Relaxed structures: R-3 Pd20Te7(11-20) on Fm-3m Cu(100)

1 cell of Pd20Te7(11-20) on 12 of Cu(100), with [1-10-1] along [011]; the film is strained by +2.4% and −3.3% in the plane and +0.8% along its normal. The learned potential PET-MAD placed the film on the substrate, for up to three pairs of terminations. DFT then relaxed up to 6 Å on each side of the interface, with the rest of the substrate held and the rest of the film rigid, and the same atoms of each slab alone.

The interface (84 Cu, 40 Pd and 14 Te atoms), relaxed in r2SCAN+rVV10:
138
Lattice="-7.5718 0 0 -2.5239 -10.0957 0 0 0 38.4" pbc="T T F"
Cu -7.572 -7.573 7.638
Cu -5.048 -7.573 7.638
Cu -2.524 -7.573 7.638
Cu -7.572 -5.049 7.638
Cu -5.048 -5.049 7.638
Cu -2.524 -5.049 7.638
Cu -7.572 -2.525 7.638
Cu -5.048 -2.525 7.638
Cu -2.524 -2.525 7.638
Cu -5.048 -0.001 7.638
Cu -2.524 -0.001 7.638
Cu 0 -0.001 7.638
Cu -8.834 -8.835 9.356
Cu -6.311 -8.835 9.356
Cu -3.787 -8.835 9.356
Cu -8.834 -6.311 9.356
Cu -6.311 -6.311 9.356
Cu -3.787 -6.311 9.356
Cu -6.311 -3.787 9.356
Cu -3.787 -3.787 9.356
Cu -1.263 -3.787 9.356
Cu -6.311 -1.263 9.356
Cu -3.787 -1.263 9.356
Cu -1.263 -1.263 9.356
Cu -7.571 -7.571 11.133
Cu -5.047 -7.571 11.133
Cu -2.523 -7.571 11.133
Cu -7.571 -5.047 11.133
Cu -5.047 -5.047 11.133
Cu -2.523 -5.047 11.133
Cu -7.571 -2.523 11.133
Cu -5.047 -2.523 11.133
Cu -2.523 -2.523 11.133
Cu -5.047 0.001 11.133
Cu -2.523 0.001 11.133
Cu 0.001 0.001 11.133
Cu -8.834 -8.834 12.887
Cu -6.31 -8.834 12.887
Cu -3.786 -8.834 12.887
Cu -8.834 -6.31 12.887
Cu -6.31 -6.31 12.887
Cu -3.786 -6.31 12.887
Cu -6.31 -3.786 12.887
Cu -3.786 -3.786 12.887
Cu -1.262 -3.786 12.887
Cu -6.31 -1.262 12.887
Cu -3.786 -1.262 12.887
Cu -1.262 -1.262 12.887
Cu -10.092 -10.084 14.669
Cu -7.554 -10.09 14.669
Cu -5.02 -10.088 14.675
Cu -7.578 -7.571 14.665
Cu -5.062 -7.572 14.676
Cu -2.547 -7.571 14.668
Cu -7.586 -5.059 14.664
Cu -5.065 -5.06 14.662
Cu -2.539 -5.056 14.663
Cu -7.566 -2.516 14.68
Cu -5.038 -2.526 14.659
Cu -2.502 -2.523 14.661
Cu -8.839 -8.801 16.436
Cu -6.316 -3.823 16.422
Cu -3.783 -3.799 16.422
Cu -1.265 -3.801 16.444
Cu -3.714 -1.264 16.427
Cu -6.277 -1.244 16.421
Cu -6.284 -8.822 16.459
Cu -3.782 -8.809 16.505
Cu -8.884 -6.322 16.453
Cu -6.374 -6.328 16.492
Cu -3.852 -6.318 16.464
Cu -1.225 -1.238 16.486
Cu -7.515 -10.086 18.101
Cu -7.473 -2.529 18.124
Cu -4.963 -2.543 18.111
Cu -9.999 -10.02 18.232
Cu -5.126 -5.028 18.223
Cu -2.623 -5.042 18.196
Cu -2.465 -2.567 18.219
Cu -7.652 -7.644 18.294
Cu -5.116 -7.567 18.279
Cu -2.549 -7.501 18.272
Cu -7.735 -5.114 18.254
Cu -2.501 -0.002 18.273
Pd -3.788 -8.728 20.137
Pd -0.995 -1.353 20.068
Pd -5.888 -1.24 20.088
Pd -6.43 -6.355 20.166
Pd -3.827 -5.973 20.218
Pd -6.604 -9.127 20.339
Pd -1.849 -4.072 20.431
Te -6.795 -3.789 20.356
Pd -8.957 -6.977 20.577
Te -3.375 -1.668 20.735
Te -9.225 -9.368 21.641
Pd -4.575 -3.787 21.727
Te -5.283 -7.598 22.215
Pd -7.236 -2.194 22.424
Pd -1.671 -0.06 22.523
Te -1.646 -5.397 22.913
Pd -6.513 -5.325 22.881
Pd -4.457 -0.622 22.919
Pd -2.377 -2.819 23.074
Pd -7.751 -7.833 23.325
Pd -3.028 -7.673 23.541
Te -5.377 -2.793 24.227
Pd -3.994 -5.005 24.268
Pd -6.838 -0.119 24.261
Pd -5.544 -8.92 24.69
Pd -7.806 -3.737 24.738
Te -1.672 -1.091 24.98
Pd -6.617 -6.171 25.529
Pd -1.792 -6.084 25.579
Te -8.072 -8.653 25.909
Pd -4.486 -1.071 26.126
Pd -2.548 -3.265 26.27
Pd -3.117 -8.916 26.433
Te -4.255 -6.575 26.418
Pd -5.289 -3.732 26.725
Pd -7.308 -1.656 26.651
Pd -5.932 -8.469 27.402
Te -7.93 -4.378 27.473
Pd -2.106 -0.758 27.789
Pd -8.443 -7.123 27.949
Pd -2.953 -5.272 28.207
Pd -8.647 -9.951 28.347
Pd -5.844 -5.925 28.48
Te -4.373 -1.903 28.728
Pd -3.772 -7.889 29.176
Pd -6.898 -2.592 29.211
Pd -2.045 -2.987 29.495
Pd -6.177 -9.615 29.794
Te -0.665 -0.301 29.93
Pd -8.007 -5.197 30.056
Pd -4.669 -4.127 30.051
Pd -8.778 -8.088 30.406
Te -6.343 -7.192 30.741
Te -2.799 -5.904 30.831

The strained slab of R-3 Pd20Te7(11-20) alone (40 Pd and 14 Te atoms), relaxed in r2SCAN+rVV10:
54
Lattice="-7.5718 0 0 -2.5239 -10.0957 0 0 0 25.6" pbc="T T F"
Te -6.511 -3.54 7.088
Pd -0.522 -1.287 7.742
Pd -5.415 -1.25 7.837
Pd -6.174 -5.952 8.05
Pd -3.693 -8.492 8.152
Te -2.941 -1.702 8.406
Pd -6.468 -9.08 8.505
Pd -8.609 -7.049 8.582
Pd -1.042 -4.019 8.551
Pd -3.468 -5.81 9.055
Te -9.134 -9.512 9.203
Pd -4.805 -3.512 9.241
Te -5.273 -7.443 10.046
Pd -7.173 -2.227 10.154
Pd -1.638 -0.175 10.229
Te -1.536 -5.412 10.73
Pd -6.494 -5.184 10.654
Pd -4.412 -0.703 10.698
Pd -2.456 -2.873 10.786
Pd -7.752 -7.815 11.153
Pd -3.013 -7.758 11.287
Te -5.36 -2.814 11.913
Pd -3.988 -4.993 11.976
Pd -6.812 -0.103 11.951
Pd -5.5 -8.94 12.397
Pd -7.814 -3.665 12.508
Te -1.667 -1.089 12.703
Pd -6.612 -6.169 13.253
Pd -1.788 -6.082 13.303
Te -8.067 -8.65 13.632
Pd -4.482 -1.069 13.85
Pd -2.543 -3.262 13.993
Te -4.251 -6.572 14.141
Pd -3.113 -8.914 14.157
Pd -5.284 -3.73 14.448
Pd -7.303 -1.653 14.375
Pd -5.927 -8.466 15.125
Te -7.925 -4.375 15.196
Pd -2.101 -0.756 15.513
Pd -8.438 -7.12 15.672
Pd -2.948 -5.27 15.931
Pd -8.642 -9.949 16.07
Pd -5.839 -5.922 16.203
Te -4.369 -1.9 16.451
Pd -3.767 -7.886 16.899
Pd -6.893 -2.59 16.934
Pd -2.04 -2.985 17.218
Pd -6.172 -9.612 17.517
Te -0.66 -0.298 17.654
Pd -8.002 -5.194 17.779
Pd -4.664 -4.125 17.774
Pd -8.774 -8.086 18.129
Te -6.338 -7.189 18.464
Te -2.794 -5.902 18.554

The interface (84 Cu, 40 Pd and 14 Te atoms), relaxed in r2SCAN+rVV10:
138
Lattice="-7.5718 0 0 -2.5239 -10.0957 0 0 0 38.4" pbc="T T F"
Cu -7.572 -7.573 7.633
Cu -5.048 -7.573 7.633
Cu -2.524 -7.573 7.633
Cu -7.572 -5.049 7.633
Cu -5.048 -5.049 7.633
Cu -2.524 -5.049 7.633
Cu -7.572 -2.525 7.633
Cu -5.048 -2.525 7.633
Cu -2.524 -2.525 7.633
Cu -5.048 -0.001 7.633
Cu -2.524 -0.001 7.633
Cu 0 -0.001 7.633
Cu -8.834 -8.835 9.351
Cu -6.311 -8.835 9.351
Cu -3.787 -8.835 9.351
Cu -8.834 -6.311 9.351
Cu -6.311 -6.311 9.351
Cu -3.787 -6.311 9.351
Cu -6.311 -3.787 9.351
Cu -3.787 -3.787 9.351
Cu -1.263 -3.787 9.351
Cu -6.311 -1.263 9.351
Cu -3.787 -1.263 9.351
Cu -1.263 -1.263 9.351
Cu -7.571 -7.571 11.129
Cu -5.047 -7.571 11.129
Cu -2.523 -7.571 11.129
Cu -7.571 -5.047 11.129
Cu -5.047 -5.047 11.129
Cu -2.523 -5.047 11.129
Cu -7.571 -2.523 11.129
Cu -5.047 -2.523 11.129
Cu -2.523 -2.523 11.129
Cu -5.047 0.001 11.129
Cu -2.523 0.001 11.129
Cu 0.001 0.001 11.129
Cu -8.834 -8.834 12.883
Cu -6.31 -8.834 12.883
Cu -3.786 -8.834 12.883
Cu -8.834 -6.31 12.883
Cu -6.31 -6.31 12.883
Cu -3.786 -6.31 12.883
Cu -6.31 -3.786 12.883
Cu -3.786 -3.786 12.883
Cu -1.262 -3.786 12.883
Cu -6.31 -1.262 12.883
Cu -3.786 -1.262 12.883
Cu -1.262 -1.262 12.883
Cu -7.586 -10.074 14.663
Cu -5.049 -10.083 14.658
Cu -2.543 -10.084 14.663
Cu -7.577 -7.563 14.665
Cu -5.045 -7.572 14.666
Cu -2.529 -7.567 14.674
Cu -7.572 -5.054 14.665
Cu -5.038 -5.066 14.668
Cu -2.509 -5.058 14.665
Cu -7.577 -2.532 14.65
Cu -5.049 -2.524 14.668
Cu -2.516 -2.522 14.659
Cu -8.877 -8.791 16.449
Cu -6.314 -8.792 16.449
Cu -6.32 -3.82 16.433
Cu -3.76 -3.805 16.408
Cu -6.355 -1.254 16.401
Cu -3.782 -1.228 16.404
Cu -3.817 -8.836 16.492
Cu -8.806 -6.301 16.496
Cu -6.31 -6.321 16.462
Cu -3.756 -6.342 16.472
Cu -1.234 -3.784 16.463
Cu -1.269 -1.262 16.452
Cu -5.055 -2.503 18.04
Cu -7.619 -10.047 18.073
Cu -5.031 -5.082 18.142
Cu -5.117 -10.09 18.245
Cu -2.457 -5.021 18.181
Cu -7.557 -2.575 18.225
Cu -2.534 -2.458 18.169
Cu -0.049 -0.028 18.215
Cu -5.08 -7.579 18.295
Cu -2.533 -7.611 18.297
Cu -7.549 -7.546 18.279
Cu -7.487 -5.047 18.363
Pd -8.67 -8.987 20.142
Pd -3.838 -6.157 20.112
Pd -5.896 -3.717 20.106
Pd -4.18 -1.194 20.05
Pd -3.879 -8.958 20.212
Pd -8.843 -6.266 20.163
Te -3.135 -3.612 20.377
Pd -6.339 -6.508 20.545
Te -7.273 -1.358 20.547
Te -6.222 -8.982 21.373
Pd -8.315 -3.894 21.377
Pd -1.981 -1.226 21.779
Pd -5.629 -0.473 22.38
Te -2.555 -6.688 22.469
Pd -4.619 -2.95 22.477
Pd -3.019 -9.266 22.873
Te -6.308 -4.947 22.88
Pd -5.1 -7.364 23.24
Pd -7.884 -7.816 23.42
Pd -7.351 -2.378 23.603
Pd -5.873 -10.085 23.914
Te -2.435 -2.592 23.982
Pd -8.679 -4.995 24.113
Pd -3.987 -4.979 24.349
Te -8.834 -10.031 24.848
Pd -2.697 -7.516 25.087
Pd -4.917 -2.166 25.153
Pd -6.529 -6.212 25.556
Pd -1.107 -0.807 25.559
Te -5.101 -8.396 25.783
Pd -7.471 -3.382 26.25
Pd -2.681 -3.34 26.474
Te -8.993 -5.818 26.687
Pd -8.102 -8.353 26.791
Pd -3.507 -0.429 27.024
Pd -4.055 -5.975 27.067
Te -5.167 -3.655 27.402
Pd -6.311 -0.954 27.356
Pd -3.207 -8.726 27.642
Pd -5.82 -7.853 28.231
Te -1.305 -1.661 28.24
Pd -7.035 -5.428 28.305
Pd -2.17 -4.755 29.048
Pd -3.873 -2.279 29.133
Te -7.505 -9.699 29.388
Pd -8.864 -7.398 29.402
Pd -6.64 -2.811 29.491
Pd -4.769 -5.039 29.793
Pd -5.018 -9.996 29.925
Pd -7.419 -0.078 29.901
Te -3.841 -7.548 30.093
Pd -6.437 -7.144 30.728
Pd -1.564 -2.51 30.665
Te -7.733 -4.864 30.847

The strained slab of R-3 Pd20Te7(11-20) alone (40 Pd and 14 Te atoms), relaxed in r2SCAN+rVV10:
54
Lattice="-7.5718 0 0 -2.5239 -10.0957 0 0 0 25.6" pbc="T T F"
Te -3.857 -3.489 7.287
Pd -2.372 -5.838 7.427
Pd -4.95 -1.073 7.474
Te -7.573 -0.752 8.012
Pd -4.031 -8.245 8.142
Pd -8.933 -8.419 8.158
Pd -6.685 -3.247 8.298
Pd -4.83 -5.527 8.635
Te -6.456 -8.679 8.729
Pd -2.506 -0.864 8.8
Pd -7.582 -5.996 8.976
Pd -1.779 -3.602 9.011
Te -2.555 -6.684 9.845
Pd -4.43 -2.814 9.812
Pd -5.629 -0.386 9.957
Pd -3.163 -9.477 10.492
Te -6.253 -4.598 10.695
Pd -5.125 -7.341 10.768
Pd -7.42 -2.276 10.96
Pd -7.894 -7.806 11.103
Pd -5.845 -10.046 11.379
Te -2.447 -2.468 11.405
Pd -8.704 -4.913 11.62
Pd -3.925 -4.919 11.827
Te -8.855 -9.971 12.369
Pd -2.709 -7.473 12.562
Pd -4.951 -2.128 12.565
Pd -6.541 -6.169 13.031
Pd -1.119 -0.764 13.034
Te -5.113 -8.352 13.259
Pd -7.483 -3.34 13.725
Pd -2.693 -3.297 13.949
Te -9.005 -5.775 14.163
Pd -8.114 -8.31 14.267
Pd -4.067 -5.932 14.543
Pd -3.519 -0.386 14.499
Pd -6.323 -0.911 14.831
Te -5.179 -3.612 14.877
Pd -3.219 -8.683 15.118
Pd -5.832 -7.81 15.706
Te -1.317 -1.618 15.715
Pd -7.047 -5.385 15.78
Pd -2.182 -4.713 16.524
Pd -3.885 -2.236 16.608
Te -7.517 -9.656 16.863
Pd -8.876 -7.355 16.878
Pd -6.652 -2.768 16.966
Pd -4.781 -4.996 17.269
Pd -5.03 -9.953 17.401
Pd -7.431 -0.035 17.376
Te -3.853 -7.504 17.569
Pd -1.577 -2.467 18.14
Pd -6.449 -7.101 18.203
Te -7.745 -4.821 18.323

The interface (84 Cu, 40 Pd and 14 Te atoms), relaxed in r2SCAN+rVV10:
138
Lattice="-7.5718 0 0 -2.5239 -10.0957 0 0 0 38.4" pbc="T T F"
Cu -7.572 -7.573 7.595
Cu -5.048 -7.573 7.595
Cu -2.524 -7.573 7.595
Cu -7.572 -5.049 7.595
Cu -5.048 -5.049 7.595
Cu -2.524 -5.049 7.595
Cu -7.572 -2.525 7.595
Cu -5.048 -2.525 7.595
Cu -2.524 -2.525 7.595
Cu -5.048 -0.001 7.595
Cu -2.524 -0.001 7.595
Cu 0 -0.001 7.595
Cu -8.834 -8.835 9.313
Cu -6.311 -8.835 9.313
Cu -3.787 -8.835 9.313
Cu -8.834 -6.311 9.313
Cu -6.311 -6.311 9.313
Cu -3.787 -6.311 9.313
Cu -6.311 -3.787 9.313
Cu -3.787 -3.787 9.313
Cu -1.263 -3.787 9.313
Cu -6.311 -1.263 9.313
Cu -3.787 -1.263 9.313
Cu -1.263 -1.263 9.313
Cu -7.571 -7.571 11.09
Cu -5.047 -7.571 11.09
Cu -2.523 -7.571 11.09
Cu -7.571 -5.047 11.09
Cu -5.047 -5.047 11.09
Cu -2.523 -5.047 11.09
Cu -7.571 -2.523 11.09
Cu -5.047 -2.523 11.09
Cu -2.523 -2.523 11.09
Cu -5.047 0.001 11.09
Cu -2.523 0.001 11.09
Cu 0.001 0.001 11.09
Cu -8.834 -8.834 12.844
Cu -6.31 -8.834 12.844
Cu -3.786 -8.834 12.844
Cu -8.834 -6.31 12.844
Cu -6.31 -6.31 12.844
Cu -3.786 -6.31 12.844
Cu -6.31 -3.786 12.844
Cu -3.786 -3.786 12.844
Cu -1.262 -3.786 12.844
Cu -6.31 -1.262 12.844
Cu -3.786 -1.262 12.844
Cu -1.262 -1.262 12.844
Cu -7.571 -10.091 14.622
Cu -2.536 -10.091 14.621
Cu -7.564 -7.578 14.627
Cu -5.036 -7.59 14.624
Cu -2.514 -7.578 14.628
Cu -7.58 -5.061 14.618
Cu -5.052 -5.056 14.63
Cu -2.522 -5.052 14.628
Cu -7.595 -2.516 14.626
Cu -5.064 -2.515 14.631
Cu -2.528 -2.523 14.624
Cu -2.51 -0.009 14.622
Cu -6.269 -8.854 16.412
Cu -3.759 -8.869 16.445
Cu -8.819 -8.829 16.418
Cu -3.778 -6.353 16.395
Cu -8.814 -6.319 16.423
Cu -6.302 -6.349 16.404
Cu -6.364 -3.794 16.375
Cu -3.8 -3.779 16.381
Cu -1.273 -3.788 16.419
Cu -6.369 -1.214 16.387
Cu -3.775 -1.233 16.396
Cu -1.291 -1.27 16.466
Cu -5.079 -5.045 18.043
Cu -5.125 -2.44 18.011
Cu -2.52 -5.008 18.114
Cu -7.565 -10.065 18.155
Cu -5.008 -7.665 18.224
Cu -7.486 -7.601 18.198
Cu -2.458 -7.605 18.169
Cu -7.595 -5.102 18.215
Cu -2.639 -2.561 18.215
Cu -7.602 -2.543 18.177
Cu -7.563 -0.018 18.282
Cu -2.515 -0.05 18.279
Pd -6.135 -6.296 20.098
Pd -4.528 -3.609 20.091
Pd -6.092 -1.203 20.135
Te -3.456 -6.086 20.205
Pd -1.342 -1.512 20.159
Pd -6.431 -9.152 20.251
Pd -3.691 -8.824 20.263
Pd -8.683 -7.575 20.405
Te -7.259 -3.793 20.557
Te -3.611 -1.482 21.441
Pd -2.304 -3.991 21.67
Te -9.338 -9.532 22.069
Pd -7.768 -5.855 22.319
Pd -5.114 -4.796 22.505
Pd -2.884 -6.879 22.573
Pd -1.403 -0.663 22.792
Te -5.798 -7.532 23.023
Pd -7.647 -3.04 23.061
Pd -3.967 -0.024 23.713
Pd -8.354 -8.07 24.076
Pd -3.037 -2.691 24.077
Te -1.898 -5.049 24.243
Pd -3.564 -8.606 24.514
Pd -6.653 -0.74 24.574
Te -5.606 -3.262 24.65
Pd -4.372 -5.87 24.911
Pd -7.099 -5.668 25.075
Te -2.008 -0.675 25.588
Pd -6.006 -8.261 25.806
Pd -8.159 -2.858 25.821
Pd -2.193 -6.878 26.273
Pd -4.421 -1.579 26.352
Te -8.43 -9.135 26.51
Pd -3.154 -4.103 26.939
Pd -5.923 -4.039 27.137
Pd -3.628 -9.101 27.417
Te -4.645 -6.599 27.466
Pd -7.308 -6.724 27.71
Pd -6.81 -1.171 27.719
Pd -2.115 -1.642 28.044
Te -8.421 -4.409 28.094
Pd -6.587 -9.481 28.293
Pd -2.765 -5.948 29.108
Pd -9.149 -8.309 29.233
Te -4.536 -2.636 29.275
Pd -5.315 -5.17 29.684
Pd -4.621 -8.006 29.81
Pd -7.169 -2.96 29.827
Te -0.623 -0.285 29.942
Pd -2.257 -3.464 30.214
Pd -7.882 -5.812 30.306
Pd -5.688 -0.579 30.384
Pd -3.036 -0.634 30.55
Te -7.015 -8.265 30.868

The strained slab of R-3 Pd20Te7(11-20) alone (40 Pd and 14 Te atoms), relaxed in r2SCAN+rVV10:
54
Lattice="-7.5718 0 0 -2.5239 -10.0957 0 0 0 25.6" pbc="T T F"
Te -3.281 -6.149 7.317
Te -7.374 -4.599 7.302
Pd -4.876 -3.849 7.619
Te -3.025 -1.633 7.949
Pd -5.77 -6.599 8.05
Pd -8.656 -7.6 8.117
Pd -7.772 -2.145 8.119
Pd -3.819 -8.635 8.301
Pd -6.46 -9.313 8.849
Pd -2.373 -4.018 8.843
Te -9.249 -9.851 9.254
Pd -5.182 -1.839 9.531
Pd -7.819 -5.657 9.711
Pd -3.124 -6.58 9.954
Pd -1.635 -0.694 10.002
Pd -5.165 -4.626 10.135
Te -5.886 -7.397 10.606
Pd -7.784 -3.054 10.573
Pd -8.506 -8.126 11.299
Pd -3.073 -2.741 11.371
Pd -4.031 -0.143 11.418
Te -1.955 -5.061 11.692
Pd -3.671 -8.604 11.765
Pd -6.835 -0.692 11.86
Te -5.687 -3.159 12.126
Pd -4.42 -5.849 12.452
Pd -7.177 -5.736 12.514
Te -2.011 -0.711 13.029
Pd -6.008 -8.298 13.247
Pd -8.161 -2.895 13.262
Pd -2.195 -6.915 13.714
Pd -4.424 -1.616 13.792
Te -8.433 -9.172 13.95
Pd -3.156 -4.14 14.38
Pd -5.926 -4.076 14.578
Pd -3.631 -9.137 14.857
Te -4.648 -6.635 14.906
Pd -7.31 -6.761 15.15
Pd -6.812 -1.207 15.159
Te -8.424 -4.446 15.534
Pd -2.118 -1.679 15.484
Pd -6.589 -9.518 15.733
Pd -2.768 -5.984 16.549
Pd -9.151 -8.346 16.674
Te -4.538 -2.672 16.715
Pd -5.318 -5.207 17.125
Pd -4.623 -8.042 17.251
Pd -7.171 -2.997 17.267
Te -0.625 -0.322 17.382
Pd -7.884 -5.849 17.747
Pd -2.26 -3.501 17.655
Pd -5.691 -0.615 17.825
Pd -3.038 -0.67 17.991
Te -7.018 -8.302 18.309
